Relaxed structures: F-43m BAs(110) on I-42d SiO2(001)

3 cells of BAs(110) on 2 of SiO2(001), with [001] along [100]; the film is strained by +2.2% and −3.6% in the plane and −0.1% along its normal. The learned potential PET-MAD placed the film on the substrate, for up to three pairs of terminations. DFT then relaxed up to 6 Å on each side of the interface, with the rest of the substrate held and the rest of the film rigid, and the same atoms of each slab alone.

The strained slab of F-43m BAs(110) alone (42 As and 42 B atoms), relaxed in r2SCAN+rVV10:
84
Lattice="4.8856 0 0 0 9.7713 0 0 0 35.84" pbc="T T F"
As 3.483 1.021 6.803
As 3.483 4.278 6.803
As 3.483 7.535 6.803
B 2.455 2.65 7.346
B 2.455 5.907 7.346
B 2.455 9.164 7.346
B 4.612 1.022 8.634
As 0.934 2.65 8.637
B 4.612 4.279 8.634
As 0.934 5.907 8.638
B 4.612 7.536 8.634
As 0.934 9.164 8.637
As 3.406 1.021 10.318
B 2.175 2.65 10.336
As 3.406 4.278 10.318
B 2.175 5.907 10.337
As 3.406 7.535 10.318
B 2.175 9.164 10.336
B 4.608 1.021 12.011
As 0.96 2.65 12.011
B 4.608 4.278 12.011
As 0.96 5.907 12.011
B 4.608 7.535 12.011
As 0.96 9.164 12.011
As 3.402 1.021 13.698
B 2.166 2.649 13.699
As 3.402 4.279 13.698
B 2.166 5.907 13.699
As 3.402 7.536 13.698
B 2.166 9.164 13.699
B 4.608 1.021 15.387
As 0.96 2.65 15.386
B 4.608 4.278 15.387
As 0.96 5.907 15.386
B 4.608 7.535 15.387
As 0.96 9.164 15.386
As 3.402 1.021 17.074
B 2.166 2.649 17.075
As 3.402 4.279 17.074
B 2.166 5.907 17.075
As 3.402 7.536 17.074
B 2.166 9.164 17.075
B 4.608 1.021 18.763
As 0.96 2.65 18.762
B 4.608 4.278 18.763
As 0.96 5.907 18.762
B 4.608 7.535 18.763
As 0.96 9.164 18.762
As 3.402 1.021 20.45
B 2.166 2.649 20.451
As 3.402 4.279 20.45
B 2.166 5.907 20.451
As 3.402 7.536 20.45
B 2.166 9.164 20.451
B 4.608 1.021 22.139
As 0.96 2.65 22.138
B 4.608 4.278 22.139
As 0.96 5.907 22.138
B 4.608 7.535 22.139
As 0.96 9.164 22.138
As 3.402 1.021 23.826
B 2.166 2.649 23.826
As 3.402 4.279 23.826
B 2.166 5.907 23.826
As 3.402 7.536 23.826
B 2.166 9.164 23.826
B 4.612 1.019 25.496
As 0.965 2.649 25.511
B 4.612 4.276 25.496
As 0.965 5.907 25.511
B 4.612 7.533 25.496
As 0.965 9.164 25.511
As 3.376 1.02 27.197
B 2.168 2.647 27.207
As 3.376 4.277 27.197
B 2.168 5.904 27.207
As 3.376 7.534 27.197
B 2.168 9.162 27.207
B 0.001 1.019 28.489
B 0.001 4.276 28.489
B 0.001 7.533 28.489
As 1.034 2.648 29.03
As 1.034 5.905 29.03
As 1.034 9.162 29.03
